Relaxed structures from a DFT study of N on O's site in amorphous In-Ga-Zn oxide (In:Ga:Zn = 3:1:1)

They can include metastable forms and reference structures, such as a clean host or a free molecule. Learned potentials proposed many of the starting structures, and made any amorphous part.

A periodic cell (Ga14In42NO97Zn14, charge +1), relaxed in r2SCAN:
168
Lattice="12.9138 0 0 0 12.9138 0 0 0 12.9138" pbc="T T T"
O 8.432 9.804 0.159
O 3.615 12.475 0.242
Ga 9.478 1.476 0.437
Ga 5.125 0.644 0.488
O 11.36 1.835 0.462
O 4.053 2.359 0.466
O 1.035 5.983 0.639
In 1.987 2.418 0.786
O 8.458 6.273 0.785
O 11.588 8.443 0.772
Zn 2.165 8.977 0.901
O 6.112 11.566 0.863
O 11.32 4.901 1.007
In 12.841 12.785 1.039
O 5.985 5.108 1.159
Ga 2.697 5.78 1.339
O 0.952 10.87 1.308
O 6.073 8.365 1.441
O 6.119 1.537 1.742
Ga 11.781 3.221 1.73
O 3.482 7.365 1.665
O 11.138 11.241 1.665
In 12.296 6.661 1.785
Ga 12.425 9.758 1.863
O 3.661 10.063 1.862
In 7.313 10.061 1.958
O 1.767 0.641 2.09
In 5.125 3.459 2.064
O 0.648 3.166 2.168
O 3.11 4.27 2.249
O 0.885 8.338 2.249
O 9.187 1.289 2.27
In 7.135 6.58 2.342
In 2.792 11.817 2.328
Ga 7.485 0.762 2.613
O 12.08 0.473 2.924
O 7.853 11.86 2.939
In 4.586 8.566 3.03
O 8.327 8.458 3.162
In 10.197 12.472 3.213
O 10.979 3.335 3.385
O 7.841 5.027 3.595
In 9.814 4.997 3.688
O 0.793 5.963 3.667
O 11.036 6.755 3.727
O 11.92 9.652 3.672
In 1.849 4.016 3.927
O 5.823 7.02 3.938
Ga 1.492 7.687 3.853
In 0.87 0.705 4.027
O 5.99 9.911 3.985
O 4.138 12.538 4.032
O 5.256 3.288 4.058
In 10.084 8.835 4.277
O 1.421 11.496 4.341
O 6.943 0.969 4.387
O 3.21 7.75 4.371
In 6.167 11.922 4.434
O 2.438 2.026 4.582
O 9.762 10.94 4.608
Zn 4.458 1.643 4.687
Zn 6.795 4.066 4.939
In 7.117 8.398 5.006
Ga 0.129 10.26 4.996
O 10.23 0.766 5.074
In 12.29 5.754 5.323
O 0.755 8.546 5.325
Zn 8.476 1.374 5.432
In 11.427 2.527 5.381
O 0.284 3.783 5.431
In 4.36 6.419 5.482
O 2.98 4.715 5.675
O 10.485 4.674 5.7
In 3.018 11.597 5.757
O 0.065 1.09 5.961
O 8.918 8.419 6.028
O 8.153 3.199 6.144
Zn 1.489 2.397 6.329
O 5.747 5.056 6.315
In 10.329 11.811 6.355
O 5.755 7.873 6.503
O 2.945 9.667 6.483
O 6.172 11.962 6.514
O 5.098 1.829 6.559
O 12.281 10.798 6.567
O 0.465 6.512 6.889
Ga 1.799 8.265 6.889
N 4.803 11.674 6.988
In 4.362 3.725 7.203
O 3.138 6.986 7.233
Ga 9.471 4.26 7.323
Zn 1.908 5.207 7.296
O 8.499 0.556 7.365
Zn 6.688 6.362 7.447
In 4.797 9.545 7.435
O 2.163 12.572 7.418
O 10.972 2.796 7.537
In 6.999 2.1 7.643
O 2.728 2.374 7.714
O 8.421 5.727 7.791
In 0.218 0.009 7.945
O 11.066 0.051 7.895
Zn 8.654 9.006 7.936
O 9.437 10.772 7.932
In 4.014 0.546 8.06
Zn 12.25 9.654 8.266
O 6.739 9.798 8.264
In 7.361 11.814 8.347
Ga 9.916 1.43 8.424
O 1.034 8.693 8.519
O 10.912 5.202 8.591
O 8.751 2.901 8.797
O 5.819 3.36 8.815
O 0.662 4.497 8.84
O 3.339 4.772 8.763
O 6.065 0.571 8.901
In 12.695 6.604 8.871
Ga 11.949 3.614 8.992
Ga 3.794 6.646 8.989
O 11.273 8.119 9.093
O 5.658 6.501 9.15
O 4.181 8.703 9.273
O 0.214 1.813 9.369
O 12.5 11.331 9.362
In 9.446 6.449 9.518
In 2.082 2.981 9.604
O 8.32 8.174 9.713
In 10.338 11.682 9.701
Zn 6.487 4.893 9.859
In 6.253 8.61 10.017
O 3.519 1.351 10.143
O 2.369 6.96 10.139
O 10.323 0.96 10.23
O 8.314 11.849 10.164
In 2.359 9.113 10.301
In 5.596 1.936 10.437
Zn 9.269 3.197 10.659
O 8.264 4.992 10.693
O 11.317 3.516 10.808
O 2.147 11.322 10.775
O 12.603 6.293 11.001
O 10.599 10.064 11.075
Ga 0.327 11.089 11.067
O 5.885 10.329 11.216
In 12.101 1.477 11.268
In 11.672 8.277 11.38
Zn 2.625 0.15 11.456
O 5.872 3.78 11.473
In 1.595 5.697 11.537
O 10.127 6.851 11.545
O 0.566 9.296 11.484
O 2.126 3.65 11.617
O 6.493 7.305 11.695
O 6.095 0.611 11.873
In 7.285 11.771 11.915
Zn 11.214 5.171 11.978
O 12.088 12.215 12.019
Zn 4.087 3.915 12.059
O 1.055 1.102 12.346
In 8.445 7.85 12.303
O 3.399 8.874 12.252
O 8.714 2.902 12.52
O 3.57 5.696 12.545
In 7.528 4.654 12.668
In 4.527 10.58 12.754
In 10.196 10.992 12.812
O 9.006 12.692 12.847
In 4.848 7.327 12.893

A periodic cell (Ga14In42NO97Zn14, charge +1), relaxed in HSE06:
168
Lattice="12.9138 0 0 0 12.9138 0 0 0 12.9138" pbc="T T T"
O 8.497 9.741 0.228
O 3.632 12.486 0.253
Ga 5.106 0.682 0.486
Ga 9.483 1.434 0.462
O 11.344 1.838 0.479
O 4.017 2.375 0.502
O 1.083 5.997 0.624
In 1.962 2.407 0.807
O 8.451 6.167 0.835
O 11.614 8.412 0.761
O 6.16 11.541 0.839
Zn 2.197 9.008 0.903
O 11.363 4.907 0.995
In 12.862 12.75 1.055
O 6.006 5.023 1.199
Ga 2.751 5.817 1.309
O 0.97 10.85 1.331
O 6.099 8.322 1.45
O 3.514 7.418 1.59
Ga 11.777 3.229 1.734
O 11.156 11.222 1.667
O 6.097 1.515 1.765
In 12.334 6.648 1.773
Ga 12.437 9.727 1.856
O 3.7 10.086 1.87
In 7.31 10.039 1.959
O 1.77 0.62 2.094
In 5.089 3.433 2.104
O 0.647 3.171 2.173
O 0.907 8.323 2.243
O 9.158 1.214 2.277
O 3.116 4.33 2.271
In 7.102 6.524 2.359
In 2.798 11.807 2.359
Ga 7.451 0.704 2.631
O 12.101 0.46 2.92
In 4.585 8.549 3.025
O 7.8 11.813 2.978
O 8.327 8.442 3.147
In 10.228 12.48 3.216
O 10.948 3.335 3.375
O 7.85 5.05 3.659
In 9.813 5.003 3.719
O 0.746 5.969 3.673
O 11.026 6.739 3.741
O 11.944 9.593 3.668
In 1.84 4.05 3.924
O 5.817 7.007 3.942
Ga 1.473 7.677 3.858
In 0.875 0.714 4.033
O 5.979 9.878 3.994
O 5.253 3.27 4.078
O 4.13 12.524 4.056
In 10.08 8.835 4.235
O 3.209 7.604 4.269
O 1.424 11.517 4.349
O 6.923 0.927 4.398
In 6.144 11.883 4.457
O 2.425 2.05 4.562
O 9.827 10.949 4.58
Zn 4.452 1.634 4.717
Zn 6.778 4.069 4.967
In 7.117 8.365 4.981
Ga 0.131 10.267 4.974
O 10.225 0.776 5.072
In 12.275 5.757 5.335
O 0.826 8.585 5.334
Zn 8.454 1.345 5.441
In 11.416 2.533 5.38
O 0.259 3.798 5.404
In 4.361 6.421 5.495
O 2.949 4.723 5.692
O 10.48 4.654 5.719
In 3.023 11.607 5.772
O 0.063 1.121 5.953
O 8.926 8.422 5.964
O 8.126 3.168 6.162
O 3.166 9.61 6.21
Zn 1.486 2.44 6.307
O 5.706 5.051 6.335
In 10.356 11.804 6.338
O 5.789 7.87 6.51
O 12.293 10.82 6.535
O 6.123 11.979 6.529
O 5.065 1.85 6.591
O 0.395 6.542 6.921
Ga 1.926 8.387 6.856
N 4.779 11.714 7.027
In 4.321 3.738 7.224
O 3.14 7.015 7.221
Ga 9.433 4.21 7.32
Zn 1.884 5.285 7.294
O 8.466 0.564 7.368
In 4.847 9.575 7.429
O 2.141 12.569 7.416
O 10.934 2.789 7.546
Zn 6.657 6.355 7.48
In 6.968 2.107 7.662
O 2.693 2.383 7.729
O 8.367 5.64 7.801
Zn 8.668 9.024 7.843
In 0.207 0.045 7.944
O 11.061 0.061 7.867
O 9.427 10.802 7.9
In 3.986 0.562 8.07
Zn 12.407 9.708 8.255
O 6.752 9.847 8.254
In 7.357 11.843 8.342
Ga 9.888 1.404 8.42
O 1.303 9.058 8.416
O 10.828 5.167 8.665
O 8.722 2.861 8.819
O 5.773 3.351 8.828
O 0.595 4.468 8.811
O 3.287 4.813 8.75
O 6.053 0.581 8.912
In 12.544 6.472 8.854
Ga 11.912 3.547 9.018
Ga 3.788 6.688 8.99
O 11.48 8.201 9.098
O 5.636 6.484 9.191
O 4.24 8.724 9.258
O 0.189 1.819 9.39
O 12.49 11.399 9.371
O 8.311 8.112 9.513
In 2.05 3.012 9.6
In 9.289 6.335 9.573
In 10.332 11.658 9.677
Zn 6.415 4.865 9.905
In 6.319 8.649 10.003
O 3.495 1.37 10.14
O 2.354 7.03 10.117
O 10.33 0.935 10.219
O 8.316 11.846 10.151
In 2.399 9.185 10.273
In 5.559 1.926 10.434
Zn 9.252 3.126 10.682
O 8.205 4.92 10.75
O 11.289 3.482 10.829
O 2.139 11.353 10.787
O 12.597 6.274 10.999
O 10.62 10.086 11.078
Ga 0.322 11.095 11.059
O 5.917 10.345 11.216
In 12.083 1.45 11.29
In 11.685 8.283 11.314
O 0.574 9.307 11.447
Zn 2.611 0.169 11.466
O 5.84 3.735 11.5
In 1.616 5.76 11.52
O 10.099 6.876 11.513
O 2.123 3.706 11.588
O 6.564 7.382 11.7
O 6.078 0.626 11.88
In 7.288 11.81 11.895
Zn 11.229 5.171 11.971
O 12.113 12.219 12.049
Zn 4.059 3.929 12.081
O 3.431 8.939 12.226
O 1.046 1.129 12.358
O 8.688 2.835 12.542
O 3.619 5.746 12.512
In 8.484 7.789 12.468
In 7.508 4.556 12.715
In 4.557 10.62 12.748
In 4.869 7.407 12.832
In 10.204 10.967 12.824
O 9.021 12.66 12.835

A periodic cell (Ga14In42NO97Zn14, net moment 1 μB), relaxed in r2SCAN:
168
Lattice="12.9138 0 0 0 12.9138 0 0 0 12.9138" pbc="T T T"
In 5.025 7.332 0.021
In 4.828 10.667 0.104
O 3.791 12.501 0.178
Ga 5.138 0.84 0.415
O 11.314 1.816 0.363
O 4.082 2.469 0.411
Ga 9.431 1.452 0.465
O 8.726 9.703 0.481
O 1.121 5.904 0.617
In 2.018 2.457 0.716
O 11.696 8.369 0.661
O 11.318 4.839 1.048
Zn 2.402 9.046 0.961
In 0.067 12.734 0.978
O 8.593 6.064 1.131
O 5.987 5.189 1.183
O 1.125 10.825 1.23
O 6.466 11.777 1.15
Ga 2.815 5.839 1.288
O 6.234 8.367 1.504
Ga 11.832 3.018 1.732
O 3.666 7.374 1.703
Ga 12.574 9.689 1.717
O 11.383 11.271 1.654
O 6.128 1.541 1.759
In 12.451 6.641 1.754
O 1.86 0.641 2.012
O 3.839 10.162 1.955
O 0.699 3.173 2.127
In 5.196 3.471 2.112
O 1.07 8.318 2.14
O 8.977 1.14 2.2
O 3.179 4.323 2.225
In 7.485 10.062 2.156
Ga 7.336 0.226 2.441
In 2.762 11.785 2.534
In 7.088 6.584 2.59
O 12.088 0.748 2.73
In 9.778 4.998 2.799
In 4.684 8.617 3.131
O 8.411 11.657 3.082
O 10.842 3.28 3.244
In 10.328 12.548 3.183
O 8.338 8.427 3.333
O 12.012 9.27 3.438
O 11.032 6.598 3.491
O 7.919 4.987 3.629
O 0.83 6.071 3.634
In 0.857 0.894 3.904
In 1.917 4.138 3.906
Ga 1.448 7.842 3.89
O 6.063 10.032 3.969
O 5.319 3.3 4.11
O 5.833 7.142 4.115
O 1.159 11.592 4.113
O 6.714 0.609 4.238
In 10.231 8.57 4.156
O 3.181 7.943 4.432
O 3.839 12.426 4.356
O 2.451 2.127 4.529
Zn 4.449 1.62 4.651
O 10.78 10.991 4.729
Ga 12.629 10.441 4.85
O 10.008 0.824 4.971
Zn 6.808 4.237 5.018
Zn 8.21 1.436 5.117
In 5.928 11.807 5.069
O 0.235 3.781 5.243
In 12.196 5.685 5.156
In 11.236 2.564 5.281
O 0.649 8.733 5.299
In 7.316 8.853 5.309
O 10.46 4.603 5.584
In 4.373 6.624 5.595
O 2.987 4.866 5.658
O 12.866 1.212 5.84
In 2.366 11.518 5.902
O 9.243 8.258 5.971
O 8.091 3.135 6.109
O 7.701 10.934 6.165
Zn 1.409 2.477 6.262
In 9.729 11.825 6.302
O 5.758 5.237 6.394
O 5.078 1.892 6.507
O 0.123 11.105 6.548
O 5.817 8.1 6.606
O 0.356 6.49 6.747
O 2.769 9.723 6.742
Ga 1.58 8.286 6.887
N 4.769 11.731 6.867
In 4.345 3.844 7.134
O 8.323 0.477 7.218
Ga 9.519 4.342 7.152
Zn 1.856 5.294 7.275
O 3.049 7.11 7.282
O 2.078 12.85 7.43
In 6.961 2.143 7.61
O 2.689 2.534 7.615
O 10.688 2.778 7.597
Zn 6.788 6.622 7.607
In 4.637 9.615 7.558
O 10.849 0.012 7.724
In 0.02 0.093 7.762
O 10.335 10.378 7.845
In 3.951 0.659 7.928
Zn 9.454 8.7 7.907
O 8.228 5.352 7.952
Zn 12.301 9.971 8.01
In 7.152 11.833 8.171
Ga 9.752 1.327 8.465
O 10.833 5.164 8.524
O 0.632 8.578 8.453
O 3.269 4.856 8.74
O 6.263 10.123 8.694
O 5.918 0.547 8.803
O 5.713 3.37 8.764
O 0.567 4.543 8.797
In 12.52 6.612 8.758
Ga 11.86 3.589 8.97
Ga 3.741 6.702 9.043
O 8.018 7.897 8.955
O 8.39 2.381 9.172
O 10.878 7.851 9.166
O 0.123 1.906 9.279
O 5.596 6.505 9.282
O 12.559 11.505 9.331
O 4.157 8.675 9.412
In 2.034 3.037 9.532
In 9.324 6.338 9.592
In 10.409 11.618 9.643
Zn 6.516 4.849 9.758
O 8.349 11.791 9.861
O 3.491 1.416 10.093
In 6.332 8.59 10.088
O 10.424 0.822 10.195
O 2.28 7.046 10.157
In 5.6 1.95 10.356
In 2.448 9.138 10.52
Zn 9.208 3.108 10.729
O 8.238 4.91 10.748
O 11.224 3.5 10.796
O 2.208 11.31 10.765
O 12.509 6.273 10.975
Ga 0.382 11.12 10.98
O 10.524 10.041 11.072
In 12.108 1.447 11.23
In 11.609 8.247 11.309
Zn 2.725 0.134 11.419
O 5.871 3.768 11.444
O 0.514 9.315 11.373
In 1.536 5.724 11.489
O 2.126 3.703 11.564
O 10.007 6.832 11.641
O 6.227 10.215 11.59
In 7.434 11.899 11.717
O 6.154 0.638 11.814
O 6.762 7.296 11.791
Zn 4.083 4.006 11.973
Zn 11.163 5.138 11.991
O 12.158 12.173 12.01
O 1.1 1.112 12.282
O 3.631 8.981 12.349
O 3.627 5.805 12.468
O 8.689 2.924 12.616
In 7.472 4.643 12.691
O 9.117 12.677 12.661
In 8.575 7.774 12.793
In 10.315 10.986 12.856

A periodic cell (Ga14In42NO97Zn14, net moment 1 μB), relaxed in HSE06:
168
Lattice="12.9138 0 0 0 12.9138 0 0 0 12.9138" pbc="T T T"
In 5.002 7.398 0.012
In 4.846 10.703 0.129
O 3.821 12.525 0.113
O 11.3 1.825 0.346
Ga 5.134 0.871 0.397
O 4.057 2.485 0.439
Ga 9.431 1.43 0.451
O 8.76 9.63 0.517
O 1.152 5.917 0.612
In 2.009 2.399 0.705
O 11.72 8.34 0.668
O 11.339 4.843 1.037
Zn 2.395 9.073 1
In 0.074 12.688 0.977
O 8.574 6.04 1.119
O 6.017 5.118 1.206
O 6.475 11.752 1.177
Ga 2.839 5.852 1.298
O 1.112 10.795 1.275
O 6.236 8.353 1.516
O 11.376 11.254 1.64
Ga 11.846 3.01 1.712
In 12.479 6.624 1.745
O 3.639 7.423 1.685
O 6.106 1.522 1.767
Ga 12.541 9.666 1.751
O 1.858 0.592 2.009
O 3.852 10.188 1.977
O 0.718 3.161 2.089
In 5.184 3.454 2.139
O 8.964 1.111 2.176
O 1.04 8.317 2.177
In 7.503 10.036 2.159
O 3.209 4.374 2.277
Ga 7.329 0.194 2.433
In 7.074 6.556 2.589
In 2.732 11.751 2.603
O 12.093 0.736 2.698
In 9.781 4.98 2.75
In 4.689 8.61 3.135
O 8.432 11.634 3.059
O 10.856 3.286 3.219
In 10.326 12.56 3.186
O 8.309 8.4 3.37
O 11.044 6.549 3.479
O 11.938 9.28 3.474
O 7.965 5.018 3.65
O 0.835 6.063 3.638
In 0.839 0.892 3.889
In 1.931 4.135 3.908
Ga 1.448 7.831 3.909
O 5.739 7.045 4.042
O 6.069 10.014 3.987
O 5.349 3.273 4.119
In 10.215 8.444 4.138
O 1.139 11.599 4.135
O 6.715 0.566 4.231
O 3.177 7.961 4.439
O 3.812 12.389 4.394
O 2.443 2.113 4.501
Zn 4.438 1.629 4.677
O 10.831 11.118 4.744
Ga 12.605 10.453 4.866
O 9.989 0.868 4.952
Zn 6.818 4.256 5.02
Zn 8.184 1.438 5.122
In 12.211 5.641 5.143
In 5.901 11.796 5.063
O 0.245 3.755 5.202
In 11.232 2.559 5.267
O 0.653 8.746 5.299
In 7.359 8.924 5.342
O 10.49 4.573 5.609
In 4.364 6.617 5.579
O 2.989 4.861 5.658
O 12.859 1.209 5.824
In 2.334 11.515 5.924
O 9.267 8.287 5.971
O 8.074 3.134 6.124
Zn 1.42 2.452 6.243
O 7.71 10.965 6.16
In 9.737 11.848 6.308
O 5.743 5.244 6.397
O 5.071 1.902 6.529
O 5.838 8.114 6.556
O 0.14 11.099 6.565
O 0.335 6.467 6.728
O 2.779 9.74 6.761
Ga 1.588 8.306 6.884
N 4.78 11.736 6.878
O 8.323 0.484 7.224
In 4.345 3.858 7.15
Ga 9.528 4.335 7.165
Zn 1.857 5.31 7.269
O 3.052 7.126 7.273
O 2.074 12.881 7.412
In 4.655 9.611 7.544
In 6.964 2.151 7.625
O 2.683 2.557 7.614
O 10.687 2.781 7.623
Zn 6.783 6.623 7.601
O 10.854 0.025 7.717
In 0.015 0.09 7.757
In 3.946 0.671 7.923
O 8.246 5.366 7.944
Zn 9.468 8.706 7.927
O 10.331 10.395 7.85
Zn 12.302 9.972 8.02
In 7.153 11.846 8.165
O 0.605 8.542 8.424
Ga 9.755 1.328 8.474
O 10.824 5.163 8.546
O 3.263 4.879 8.73
In 12.492 6.603 8.732
O 6.292 10.119 8.657
O 5.915 0.55 8.8
O 5.716 3.376 8.765
O 0.556 4.545 8.79
Ga 11.86 3.587 8.982
Ga 3.746 6.722 9.035
O 8.022 7.9 8.969
O 8.391 2.373 9.18
O 10.872 7.842 9.175
O 0.125 1.91 9.293
O 5.595 6.522 9.266
O 12.55 11.513 9.327
O 4.17 8.707 9.404
In 2.022 3.052 9.521
In 9.311 6.338 9.594
In 10.409 11.615 9.645
Zn 6.488 4.864 9.782
O 8.354 11.797 9.842
O 3.49 1.423 10.068
In 6.34 8.627 10.078
O 10.438 0.802 10.191
O 2.344 7.074 10.209
In 5.579 1.955 10.34
In 2.483 9.16 10.548
Zn 9.201 3.129 10.725
O 2.188 11.303 10.743
O 11.217 3.494 10.797
O 8.215 4.93 10.773
O 12.531 6.283 10.962
Ga 0.366 11.106 10.969
O 10.553 10.052 11.083
In 12.105 1.435 11.231
In 11.616 8.243 11.308
O 0.519 9.306 11.342
Zn 2.726 0.122 11.385
O 5.852 3.755 11.441
O 2.135 3.728 11.534
In 1.552 5.743 11.489
O 10.013 6.836 11.632
O 6.221 10.272 11.581
In 7.422 11.944 11.67
O 6.179 0.69 11.815
O 6.729 7.365 11.785
Zn 4.075 4.019 11.998
Zn 11.185 5.145 11.974
O 12.171 12.167 12.017
O 1.097 1.101 12.271
O 3.641 9.036 12.37
O 3.662 5.823 12.495
O 8.679 2.899 12.608
O 9.107 12.653 12.645
In 7.455 4.583 12.703
In 8.557 7.733 12.775
In 10.287 10.962 12.867

A periodic cell (Ga14In42NO97Zn14, charge -1), relaxed in r2SCAN:
168
Lattice="12.9138 0 0 0 12.9138 0 0 0 12.9138" pbc="T T T"
In 5.024 7.301 0.041
In 4.884 10.649 0.133
O 3.788 12.476 0.237
Ga 9.433 1.424 0.446
O 11.325 1.79 0.376
O 4.077 2.432 0.43
Ga 5.176 0.792 0.473
O 8.741 9.667 0.545
O 1.106 5.918 0.613
In 2.007 2.453 0.721
O 11.7 8.379 0.66
O 11.305 4.856 1.042
Zn 2.417 9.041 0.961
In 0.027 12.753 0.988
O 8.597 6.055 1.148
O 5.988 5.206 1.182
O 1.117 10.849 1.226
Ga 2.789 5.835 1.302
O 6.39 11.83 1.26
O 6.23 8.372 1.507
O 11.359 11.262 1.642
O 6.203 1.605 1.727
Ga 11.821 3.06 1.703
O 3.665 7.357 1.715
Ga 12.583 9.701 1.713
In 12.442 6.655 1.759
O 3.834 10.139 1.949
O 1.813 0.668 2.006
O 0.681 3.215 2.096
In 5.192 3.479 2.102
O 1.083 8.319 2.134
O 9.016 1.106 2.181
O 3.167 4.315 2.227
In 7.474 10.072 2.178
In 2.814 11.84 2.422
Ga 7.355 0.246 2.459
In 7.099 6.597 2.605
O 12.105 0.691 2.791
In 9.781 5.012 2.86
In 4.68 8.612 3.137
O 8.417 11.654 3.091
O 10.841 3.276 3.228
In 10.335 12.523 3.208
O 8.349 8.434 3.352
O 12.066 9.286 3.447
O 11.036 6.626 3.501
O 7.906 4.987 3.639
O 0.831 6.07 3.631
In 1.903 4.12 3.913
Ga 1.449 7.843 3.893
In 0.888 0.811 3.953
O 6.06 10.02 3.964
O 5.306 3.319 4.1
O 5.827 7.136 4.119
O 3.94 12.544 4.138
O 6.751 0.637 4.236
In 10.248 8.649 4.178
O 1.283 11.562 4.186
O 3.181 7.953 4.442
O 2.438 2.12 4.54
Zn 4.472 1.621 4.619
O 10.778 10.942 4.732
Ga 12.708 10.435 4.884
O 10.026 0.807 4.98
Zn 6.793 4.229 5.027
In 5.92 11.827 5.02
Zn 8.227 1.403 5.194
In 12.192 5.688 5.162
In 11.247 2.551 5.264
O 0.228 3.778 5.255
O 0.66 8.705 5.321
In 7.317 8.855 5.319
O 10.448 4.598 5.561
In 4.37 6.637 5.612
O 2.98 4.872 5.657
O 12.854 1.203 5.846
In 2.729 11.565 5.836
O 9.248 8.251 5.979
O 8.085 3.15 6.122
O 7.72 10.922 6.117
Zn 1.41 2.444 6.277
In 9.73 11.781 6.317
O 5.75 5.242 6.404
O 5.083 1.918 6.497
O 5.815 8.104 6.617
O 0.009 11.054 6.595
O 0.334 6.472 6.758
O 2.775 9.754 6.787
N 4.814 11.742 6.825
Ga 1.603 8.329 6.912
In 4.33 3.851 7.142
Ga 9.502 4.317 7.134
O 8.282 0.5 7.167
Zn 1.847 5.301 7.274
O 3.033 7.106 7.289
O 2.083 12.859 7.323
In 6.945 2.172 7.637
O 2.694 2.53 7.629
O 10.685 2.765 7.581
Zn 6.787 6.618 7.617
In 4.678 9.678 7.582
In 0.029 0.001 7.7
O 10.831 12.908 7.73
In 3.966 0.634 7.898
Zn 9.413 8.687 7.921
O 10.303 10.35 7.87
O 8.229 5.34 7.95
Zn 12.257 9.913 8.042
In 6.987 11.85 8.032
Ga 9.73 1.31 8.449
O 10.831 5.148 8.52
O 0.636 8.556 8.477
O 3.253 4.867 8.747
O 6.346 10.074 8.728
O 5.9 0.603 8.846
O 5.693 3.398 8.787
O 0.56 4.536 8.813
In 12.515 6.597 8.76
Ga 11.857 3.567 8.962
Ga 3.734 6.715 9.045
O 8.021 7.849 8.975
O 8.408 2.406 9.153
O 10.883 7.848 9.175
O 0.113 1.901 9.277
O 5.586 6.51 9.298
O 12.542 11.49 9.342
O 4.153 8.694 9.414
In 2.017 3.023 9.537
In 9.332 6.309 9.591
In 10.387 11.622 9.628
O 8.325 11.912 9.678
Zn 6.505 4.859 9.788
O 3.451 1.407 10.115
In 6.334 8.569 10.104
O 10.406 0.831 10.199
O 2.298 7.054 10.19
In 5.526 1.976 10.382
In 2.449 9.146 10.531
Zn 9.216 3.098 10.724
O 11.225 3.5 10.801
O 8.232 4.903 10.766
O 2.201 11.314 10.784
O 12.508 6.281 10.979
Ga 0.373 11.129 10.99
O 10.452 10.042 11.069
In 12.109 1.435 11.214
In 11.592 8.26 11.302
O 0.5 9.322 11.374
Zn 2.719 0.131 11.455
O 5.861 3.775 11.475
In 1.531 5.717 11.489
In 7.426 11.971 11.507
O 2.119 3.696 11.574
O 10.003 6.831 11.644
O 6.283 10.248 11.609
O 6.101 0.624 11.809
O 6.758 7.301 11.806
Zn 4.069 3.991 12.009
Zn 11.167 5.144 11.984
O 12.132 12.169 12.014
O 1.091 1.104 12.281
O 3.658 8.981 12.351
O 3.614 5.791 12.486
O 8.7 2.906 12.609
O 9.059 12.665 12.612
In 7.486 4.622 12.715
In 8.575 7.763 12.807
In 10.266 10.983 12.861
